Relaxed crystal structures

ScMg5Pd6 (P2/m), relaxed in r2SCAN:
{"group": "P2/m", "cell": {"a": 4.506, "b": 6.348, "c": 7.097, "beta": 107.76}, "sites": [["Sc", "1a", 0, 0, 0], ["Mg", "1b", 0, 0.5, 0], ["Mg", "2m", 0.331, 0, 0.6604], ["Mg", "2n", 0.3346, 0.5, 0.6682], ["Pd", "2j", 0.5, 0.2497, 0], ["Pd", "4o", 0.1651, 0.2528, 0.3316]]}

Pd6AgHg5 (P2/m), relaxed in r2SCAN:
{"group": "P2/m", "cell": {"a": 4.795, "b": 6.107, "c": 7.139, "beta": 98.42}, "sites": [["Pd", "2i", 0, 0.2524, 0], ["Pd", "4o", 0.3289, 0.2486, 0.6649], ["Ag", "1d", 0.5, 0, 0], ["Hg", "1e", 0.5, 0.5, 0], ["Hg", "2m", 0.1704, 0, 0.3251], ["Hg", "2n", 0.1696, 0.5, 0.3329]]}

YPd6Cd5 (P2/m), relaxed in r2SCAN:
{"group": "P2/m", "cell": {"a": 4.689, "b": 6.458, "c": 7.122, "beta": 101.74}, "sites": [["Y", "1a", 0, 0, 0], ["Pd", "2j", 0.5, 0.2578, 0], ["Pd", "4o", 0.1553, 0.2552, 0.3369], ["Cd", "1b", 0, 0.5, 0], ["Cd", "2m", 0.3474, 0, 0.6635], ["Cd", "2n", 0.3448, 0.5, 0.6694]]}

Mg5Pd6Bi (Cmmm), relaxed in r2SCAN:
{"group": "Cmmm", "cell": {"a": 4.552, "b": 13.704, "c": 6.388}, "sites": [["Mg", "2a", 0, 0, 0], ["Mg", "4i", 0, 0.333, 0], ["Mg", "4j", 0, 0.3311, 0.5], ["Pd", "4l", 0, 0.5, 0.2341], ["Pd", "8n", 0, 0.1715, 0.2461], ["Bi", "2d", 0, 0, 0.5]]}

YPd6Hg5 (Cmmm), relaxed in r2SCAN:
{"group": "Cmmm", "cell": {"a": 4.307, "b": 12.998, "c": 7.695}, "sites": [["Y", "2a", 0, 0, 0], ["Pd", "4l", 0, 0.5, 0.2504], ["Pd", "8n", 0, 0.1674, 0.2522], ["Hg", "2d", 0, 0, 0.5], ["Hg", "4i", 0, 0.3316, 0], ["Hg", "4j", 0, 0.3347, 0.5]]}
